Relaxed surfaces of BaMg4Si3 (P4/mmm)

Miller indices refer to the conventional cell with roughly a = 4.6 Å, c = 8.6 Å. A slab's termination, or an adsorbate's site, needn't be the most stable one. Unless it was free, the lattice is the bulk crystal's, which may come from another functional.

A (102) slab (4 Ba, 16 Mg and 12 Si atoms), relaxed in PBEsol:
32
Lattice="4.5795 0 0 0 12.516 0 0 0 27.4445" pbc="T T F"
Mg 2.29 1.628 8.213
Si 2.29 11.525 8.373
Mg 0 5.496 8.7
Ba 0 9.154 8.769
Si 0 2.875 9.048
Mg 0 0.069 9.391
Si 2.29 6.644 9.588
Mg 2.29 3.935 10.197
Mg 2.29 11.093 10.983
Si 2.29 8.292 11.32
Mg 0 2.241 11.706
Ba 0 5.821 12.146
Si 0 12.091 12.277
Mg 0 9.371 12.496
Si 2.29 3.307 12.874
Mg 2.29 0.582 13.395
Mg 2.29 7.694 14.049
Si 2.29 4.969 14.57
Mg 0 11.421 14.948
Si 0 8.701 15.168
Ba 0 2.455 15.299
Mg 0 6.035 15.739
Si 2.29 12.5 16.124
Mg 2.29 9.699 16.461
Mg 2.29 4.341 17.248
Si 2.29 1.632 17.856
Mg 0 8.207 18.054
Si 0 5.401 18.396
Mg 0 2.78 18.744
Ba 0 11.638 18.676
Si 2.29 9.267 19.071
Mg 2.29 6.648 19.231

A (101) slab (6 Ba, 24 Mg and 18 Si atoms), relaxed in PBEsol:
48
Lattice="9.159 0 0 0 9.6817 0 0 0 27.9044" pbc="T T F"
Ba 0 9.607 8.094
Mg 4.58 6.394 8.717
Mg 0 6.155 8.82
Si 2.231 7.513 9.302
Si 6.928 7.513 9.302
Mg 2.362 2.428 9.43
Mg 6.797 2.428 9.43
Si 0 3.669 9.819
Si 4.58 3.856 9.871
Si 2.267 9.633 10.433
Si 6.892 9.633 10.433
Mg 2.282 5.172 10.681
Mg 6.877 5.172 10.681
Mg 4.58 1.249 11.092
Mg 0 1.295 11.249
Ba 4.58 7.504 11.945
Ba 0 7.547 12.019
Mg 0 4.031 12.645
Mg 4.58 4.025 12.617
Mg 2.298 0.236 13.205
Mg 6.861 0.236 13.205
Si 2.287 5.359 13.401
Si 6.873 5.359 13.401
Si 4.58 1.593 13.919
Si 0 1.59 13.985
Si 2.293 7.506 14.504
Si 6.866 7.506 14.504
Mg 2.281 2.947 14.699
Mg 6.878 2.947 14.699
Mg 0 8.84 15.288
Mg 4.58 8.834 15.26
Ba 4.58 5.318 15.885
Ba 0 5.361 15.959
Mg 4.58 1.888 16.655
Mg 0 1.935 16.812
Mg 2.298 7.693 17.223
Mg 6.861 7.693 17.223
Si 2.312 3.232 17.471
Si 6.847 3.232 17.471
Si 0 9.008 18.033
Si 4.58 9.196 18.085
Mg 2.218 0.756 18.474
Mg 6.941 0.756 18.474
Si 2.348 5.352 18.603
Si 6.811 5.352 18.603
Mg 4.58 6.71 19.084
Mg 0 6.471 19.187
Ba 4.58 3.258 19.81

A (112) slab (4 Ba, 16 Mg and 12 Si atoms), relaxed in PBEsol:
32
Lattice="6.4764 0 0 0 10.7101 0 0 0 24.994" pbc="T T F"
Si 0 3.692 8.033
Mg 1.571 1.55 8.333
Mg 4.905 1.55 8.333
Ba 3.238 4.699 8.473
Si 0 10.146 8.705
Mg 1.565 8.001 8.958
Mg 4.911 8.001 8.958
Si 0 5.739 9.177
Si 3.238 1.864 10.488
Mg 1.579 10.399 10.904
Mg 4.898 10.399 10.904
Si 3.238 8.223 11.209
Ba 0 2.843 11.254
Mg 1.598 6.036 11.492
Mg 4.878 6.036 11.492
Si 3.238 3.848 11.814
Si 0 10.659 13.18
Mg 1.64 8.471 13.502
Mg 4.837 8.471 13.502
Ba 3.238 0.954 13.74
Si 0 6.284 13.785
Mg 1.659 4.109 14.09
Mg 4.817 4.109 14.09
Si 0 1.933 14.506
Si 3.238 8.769 15.817
Mg 1.673 6.506 16.036
Mg 4.803 6.506 16.036
Si 3.238 4.361 16.289
Ba 0 9.808 16.521
Mg 1.667 2.247 16.661
Mg 4.81 2.247 16.661
Si 3.238 0.105 16.961

A (101) slab (3 Ba, 12 Mg and 9 Si atoms), relaxed in PBEsol with the first 8 atoms held:
24
Lattice="4.5795 0 0 0 9.6817 0 0 0 27.1672" pbc="T T F"
Ba 0 7.516 11.935
Mg 0 4.048 12.672
Mg 2.29 0.218 13.215
Si 2.29 5.371 13.382
Si 0 1.592 13.952
Si 2.29 7.494 14.522
Mg 2.29 2.965 14.689
Mg 0 8.817 15.232
Ba 0 9.637 8.031
Mg 0 6.148 8.744
Si 2.29 7.505 9.205
Mg 2.29 2.422 9.294
Si 0 3.714 9.841
Si 2.29 9.623 10.408
Mg 2.29 5.12 10.674
Mg 0 1.306 11.238
Ba 0 5.353 15.953
Mg 0 1.912 16.831
Mg 2.29 7.688 17.242
Si 2.29 3.237 17.427
Si 0 9.045 18.01
Mg 2.29 0.769 18.508
Si 2.29 5.317 18.522
Mg 0 6.492 19.171

A (213) slab (7 Ba, 28 Mg and 21 Si atoms), relaxed in PBEsol with the first 19 atoms held:
56
Lattice="10.2401 0 0 -2.048 10.5125 0 0 0 27.3527" pbc="T T F"
Mg 2.048 10.112 11.975
Mg 6.144 6.385 12.135
Si 4.096 8.249 12.055
Mg 7.168 0.198 12.805
Si 5.12 2.015 12.759
Ba 8.192 3.591 12.885
Si 1.024 5.167 13.012
Mg -1.024 6.984 12.966
Mg 0 0.796 13.636
Si 0 9.446 13.716
Mg 2.048 7.582 13.796
Si 1.024 3.212 14.42
Mg 3.072 1.395 14.467
Ba 4.096 4.788 14.547
Mg 5.12 8.181 14.627
Si 7.168 6.364 14.674
Mg 6.144 1.993 15.298
Si 8.192 0.13 15.378
Mg 8.192 8.779 15.458
Ba 0.107 0.115 7.999
Si 2.971 1.704 8.129
Mg 1.042 3.519 8.153
Mg 4.015 4.068 8.846
Si 2.056 5.879 8.762
Mg 0.167 7.701 8.889
Si 1.051 10.193 9.349
Mg 3.145 8.291 9.367
Ba 6.08 1.276 9.508
Si 9.146 2.799 9.622
Mg 7.189 4.669 9.657
Si 8.174 7.094 10.331
Mg 6.108 8.888 10.286
Mg -0.008 5.193 10.498
Si 9.191 0.834 11.019
Mg -1.034 9.504 11.176
Ba 2.037 2.421 11.301
Mg 3.037 5.823 11.284
Si 5.129 3.985 11.356
Si 7.172 4.402 16.075
Ba 0.039 5.964 16.145
Mg 9.266 2.583 16.154
Si 3.111 7.531 16.402
Mg 1.038 9.337 16.42
Mg 2.062 3.187 16.928
Si 4.104 1.317 17.035
Mg 4.017 9.994 17.054
Si 3.156 5.54 17.701
Mg 5.09 3.706 17.751
Ba 6.147 7.098 17.923
Mg 9.262 0.15 17.981
Si -1.123 8.708 18.086
Mg 1.967 0.656 18.619
Mg 8.273 4.273 18.606
Si 0.068 2.549 18.679
Si -1.051 6.678 19.218
Mg 1.063 5.064 19.289

A (113) slab (10 Ba, 40 Mg and 30 Si atoms), relaxed in PBEsol:
80
Lattice="12.9528 0 0 3.2382 12.9281 0 0 0 26.483" pbc="T T F"
Ba 3.238 12.643 7.874
Si 9.887 0.75 8.708
Si 3.066 0.751 8.71
Mg 4.626 2.901 8.968
Mg 8.324 2.896 8.97
Si 3.229 5.205 9.038
Mg 1.706 2.987 9.052
Mg 11.247 2.984 9.056
Si 9.723 5.196 9.051
Mg 8.167 7.334 9.124
Mg 11.277 7.333 9.118
Mg 4.762 7.37 9.122
Mg 14.652 7.37 9.113
Si 3.237 9.607 9.143
Si 9.716 9.51 9.244
Ba 6.511 10.494 9.804
Ba 12.919 10.501 9.797
Mg 4.815 0.558 10.83
Mg 8.137 0.558 10.834
Si 9.715 11.235 10.816
Si 3.238 11.228 10.906
Mg 1.64 0.6 10.99
Mg 11.314 0.599 10.991
Si 6.474 2.786 11.04
Si 12.954 2.85 11.22
Mg 4.828 5.005 11.222
Mg 8.117 4.998 11.229
Si 6.465 7.226 11.243
Mg 1.67 5.037 11.264
Mg 11.29 5.03 11.271
Si 12.966 7.237 11.255
Ba 9.709 8.032 12.229
Ba 3.243 8.065 12.188
Si 6.464 8.868 12.957
Si 12.968 8.88 12.96
Mg 8.08 11.096 13.058
Mg 11.346 11.1 13.058
Si 3.238 0.381 13.242
Si 9.715 0.381 13.242
Mg 4.854 11.112 13.155
Mg 14.58 11.117 13.155
Mg 4.861 2.578 13.328
Mg 8.088 2.573 13.328
Mg 1.635 2.594 13.425
Mg 11.321 2.59 13.425
Si 3.251 4.822 13.526
Si 9.7 4.81 13.523
Ba 6.472 5.625 14.295
Ba 12.959 5.658 14.254
Si 3.25 6.464 15.24
Si 9.702 6.453 15.228
Mg 8.045 8.653 15.219
Mg 11.377 8.66 15.212
Mg 4.887 8.685 15.261
Mg 14.55 8.692 15.254
Si 9.713 10.84 15.263
Si 3.24 10.904 15.443
Mg 4.837 0.162 15.493
Mg 8.115 0.163 15.492
Mg 11.292 0.204 15.649
Si 6.476 2.462 15.577
Mg 1.661 0.203 15.653
Si 12.952 2.455 15.667
Ba 3.204 3.196 16.679
Ba 9.749 3.189 16.686
Si 12.951 4.18 17.239
Si 6.477 4.083 17.34
Mg 4.953 6.32 17.361
Mg 8.016 6.32 17.37
Mg 11.391 6.356 17.365
Mg 14.5 6.356 17.359
Si 6.486 8.485 17.445
Si 12.945 8.494 17.432
Mg 8.008 10.702 17.431
Mg 11.42 10.706 17.427
Mg 5.088 10.789 17.515
Mg 14.344 10.794 17.513
Si 3.411 0.011 17.773
Si 9.543 0.012 17.775
Ba 6.476 1.047 18.609

A (110) slab (4 Ba, 16 Mg and 12 Si atoms), relaxed in PBEsol:
32
Lattice="6.4764 0 0 0 8.5301 0 0 0 28.7528" pbc="T T F"
Mg 5.39 3.276 8.295
Mg 1.087 5.255 8.295
Ba 3.238 0 9.451
Si 3.238 4.265 9.52
Si 6.387 1.154 9.595
Si 0.089 7.376 9.595
Mg 1.568 2.747 11.019
Mg 4.908 5.783 11.019
Mg 4.758 2.725 11.221
Mg 1.718 5.806 11.221
Si 3.181 1.188 12.748
Si 3.295 7.342 12.748
Ba 0 0 12.774
Si 0 4.265 12.77
Mg 1.601 2.725 14.361
Mg 4.839 2.725 14.392
Mg 1.637 5.805 14.392
Mg 4.875 5.805 14.361
Ba 3.238 0 15.979
Si 6.42 1.188 16.004
Si 3.238 4.265 15.983
Si 0.057 7.342 16.004
Mg 1.52 2.725 17.532
Mg 4.957 5.806 17.532
Mg 4.807 2.747 17.734
Mg 1.67 5.783 17.734
Si 3.149 1.154 19.158
Si 0 4.265 19.233
Si 3.327 7.376 19.158
Ba 0 0 19.302
Mg 2.151 3.276 20.458
Mg 4.325 5.255 20.458

A (211) slab (12 Ba, 48 Mg and 36 Si atoms), relaxed in PBEsol:
96
Lattice="10.2401 0 0 2.048 17.5451 0 0 0 27.7486" pbc="T T F"
Ba 2.286 17.318 8.008
Mg 8.457 3.749 8.562
Mg 4.4 12.69 8.61
Si 3.004 1.362 8.738
Mg 10.677 5.873 8.679
Si 9.286 10.179 8.714
Mg 6.763 14.681 8.68
Si 1.969 13.479 8.95
Si 6.047 4.515 8.955
Mg 7.153 11.701 9.176
Mg 1.036 3.033 9.256
Si 9.333 8.009 9.306
Si 5.157 16.681 9.304
Mg 4.246 6.266 9.649
Mg 10.234 15.07 9.638
Ba 6.093 0.696 9.778
Ba 2.087 9.403 9.763
Mg 4.067 3.328 10.234
Mg 7.202 6.618 10.225
Mg 10.265 12.15 10.217
Mg 3.137 15.296 10.532
Si 9.151 1.904 10.55
Si 5.054 10.714 10.588
Si 2.03 5.127 10.815
Si 8.157 13.829 10.867
Si 5.101 8.376 11.072
Si 11.262 17.126 11.074
Mg 7.055 3.701 11.306
Mg 2.976 12.423 11.296
Mg 10.269 6.879 11.605
Mg 6.202 15.639 11.599
Ba 8.146 9.72 11.895
Ba 2.034 0.941 11.957
Mg 10.202 3.856 12.187
Mg 6.103 12.614 12.206
Mg 3.081 7.109 12.482
Mg 9.212 15.866 12.472
Si 5.103 2.347 12.633
Si 11.25 11.106 12.609
Si 8.206 5.609 12.917
Si 4.115 14.38 12.95
Si 5.152 0.037 13.186
Mg 3.067 4.101 13.196
Si 1.057 8.805 13.188
Mg 9.203 12.85 13.192
Mg 6.122 7.299 13.408
Mg 2.032 16.091 13.478
Ba 8.183 1.446 13.869
Ba 4.105 10.196 13.88
Mg 6.166 4.342 14.34
Mg 2.064 13.096 14.271
Si 0.991 2.836 14.561
Mg 9.221 7.54 14.552
Si 7.136 11.604 14.562
Mg 5.133 16.336 14.557
Si 4.082 6.033 14.832
Si 10.221 14.807 14.799
Si 1.038 0.535 15.14
Si 7.185 9.295 15.116
Mg 9.208 4.532 15.267
Mg 5.124 13.32 15.277
Mg 8.233 16.573 15.542
Mg 2.086 7.785 15.561
Ba 10.255 10.701 15.791
Ba 4.142 1.922 15.854
Mg 2.02 4.762 16.144
Mg 8.134 13.548 16.149
Mg 5.233 7.94 16.443
Mg 11.36 16.764 16.453
Si 7.187 3.265 16.677
Si 3.074 12.06 16.674
Si 10.258 6.514 16.933
Si 6.179 15.358 16.881
Si 7.234 0.928 17.161
Si 3.137 9.737 17.198
Mg 11.199 13.891 17.217
Mg 5.086 5.023 17.524
Mg 8.221 8.314 17.514
Mg 4.072 17.037 17.532
Ba 10.201 2.238 17.985
Ba 6.195 10.945 17.971
Mg 8.042 5.375 18.099
Mg 4.102 14.117 18.111
Si 2.955 3.632 18.443
Si 9.179 12.506 18.445
Mg 1.012 8.609 18.493
Mg 7.183 17.485 18.573
Si 6.242 7.126 18.794
Si 2.127 15.708 18.799
Si 3.002 1.462 19.034
Si 9.284 10.279 19.011
Mg 1.611 5.769 19.069
Mg 7.573 14.505 19.068
Mg 9.936 16.496 19.139
Mg 3.831 7.892 19.186
Ba 1.81 11.869 19.741

A (111) slab (4 Ba, 16 Mg and 12 Si atoms), relaxed in PBEsol with the first 12 atoms held:
32
Lattice="6.4764 0 0 3.2382 9.1241 0 0 0 27.9096" pbc="T T F"
Si 6.476 7.952 11.908
Mg 1.619 3.721 12.034
Mg 4.857 3.721 12.034
Si 6.476 1.689 12.994
Mg 4.857 8.781 13.955
Mg 8.096 8.781 13.955
Si 3.238 4.55 14.08
Ba 6.476 5.676 14.508
Si 3.238 6.802 14.935
Mg 1.619 2.571 15.061
Mg 4.857 2.571 15.061
Si 3.238 0.54 16.022
Si 3.072 6.784 8.132
Ba 6.44 8.054 8.424
Mg 5.782 2.277 8.495
Mg 7.981 4.671 8.967
Mg 4.779 4.941 9.031
Si 3.176 8.915 8.997
Si 3.3 2.807 9.911
Mg 1.609 0.859 10.873
Mg 4.794 0.806 11.003
Si 6.473 5.739 11.046
Ba 3.23 6.806 11.546
Mg 4.785 7.694 16.85
Mg 8.087 7.642 16.996
Si 6.475 3.417 17.215
Ba 3.221 4.733 17.683
Si 6.423 5.706 17.801
Mg 1.541 1.324 18.08
Mg 4.973 1.34 18.105
Si 3.257 8.441 18.985
Mg 5.465 7.263 19.663

A (114) slab (6 Ba, 24 Mg and 18 Si atoms), relaxed in PBEsol:
48
Lattice="6.4764 0 0 0 15.5093 0 0 0 26.2551" pbc="T T F"
Si 0 13.331 7.913
Ba 0 10.05 8.473
Mg 1.451 15.478 8.454
Mg 5.025 15.478 8.454
Si 0 2.257 8.74
Mg 1.526 4.411 9.1
Mg 4.95 4.411 9.1
Si 0 6.64 9.421
Si 3.238 10.66 9.614
Mg 1.671 12.871 9.971
Mg 4.806 12.871 9.971
Ba 3.238 7.412 10.285
Si 3.238 15.161 10.519
Mg 1.588 1.808 10.891
Mg 4.889 1.808 10.891
Si 3.238 4.01 11.197
Si 0 8.009 11.361
Mg 1.645 10.278 11.777
Mg 4.831 10.278 11.777
Ba 0 4.701 12.259
Si 0 12.436 12.262
Mg 1.614 14.599 12.662
Mg 4.862 14.599 12.662
Si 0 1.3 13.129
Si 3.238 5.379 13.126
Mg 1.624 7.589 13.593
Mg 4.852 7.589 13.593
Ba 3.238 1.977 13.996
Si 3.238 9.752 13.993
Mg 1.593 11.91 14.478
Mg 4.883 11.91 14.478
Si 3.238 14.179 14.894
Si 0 2.669 15.058
Mg 1.651 4.871 15.364
Mg 4.826 4.871 15.364
Si 0 7.027 15.736
Ba 0 14.776 15.97
Mg 1.568 9.317 16.284
Mg 4.909 9.317 16.284
Si 0 11.528 16.641
Si 3.238 0.039 16.834
Mg 1.712 2.268 17.155
Mg 4.764 2.268 17.155
Si 3.238 4.422 17.515
Mg 1.787 6.71 17.801
Mg 4.689 6.71 17.801
Ba 3.238 12.138 17.782
Si 3.238 8.857 18.342

A (211) slab (6 Ba, 24 Mg and 18 Si atoms), relaxed in PBEsol with the first 18 atoms held:
48
Lattice="9.6817 0 0 4.3323 9.2785 0 0 0 27.3847" pbc="T T F"
Ba 11.848 8.03 11.519
Mg 8.38 7.388 11.883
Si 7.537 2.131 12.233
Mg 2.385 2.277 12.151
Si 5.924 6.275 12.515
Si 9.66 1.14 12.796
Mg 5.131 0.995 12.879
Mg 3.468 5.162 13.147
Ba 9.682 4.521 13.51
Mg 6.214 3.879 13.874
Mg 4.551 8.046 14.142
Si 9.703 7.901 14.225
Si 3.758 2.766 14.506
Si 11.826 6.91 14.787
Mg 7.297 6.764 14.87
Mg 1.301 1.653 15.138
Ba 7.516 1.011 15.502
Mg 4.048 0.37 15.866
Mg 7.677 5.772 8.224
Mg 6.777 8.692 8.331
Si 11.937 9.197 8.336
Si 5.96 3.905 8.572
Mg 9.647 7.928 8.829
Si 4.251 8.353 8.931
Mg 3.631 2.994 9.324
Ba 9.548 2.393 9.411
Mg 6.217 1.621 9.864
Mg 4.567 5.822 9.903
Si 9.657 5.621 10.262
Si 3.777 0.491 10.482
Si 11.783 4.668 10.761
Mg 7.172 4.472 10.911
Mg 5.67 8.698 11.23
Mg 2.466 4.587 16.142
Si 7.595 4.384 16.311
Si 5.911 8.562 16.486
Mg 5.05 3.276 16.891
Si 9.721 3.426 16.862
Mg 3.492 7.401 17.191
Ba 9.88 6.745 17.636
Mg 6.172 6.188 17.802
Si 5.431 0.843 18.165
Mg 9.88 1.025 18.15
Si 3.853 5.078 18.467
Si 11.837 9.243 18.665
Mg 2.969 0.029 18.762
Mg 2.228 3.1 18.817
Ba 7.294 3.158 19.384
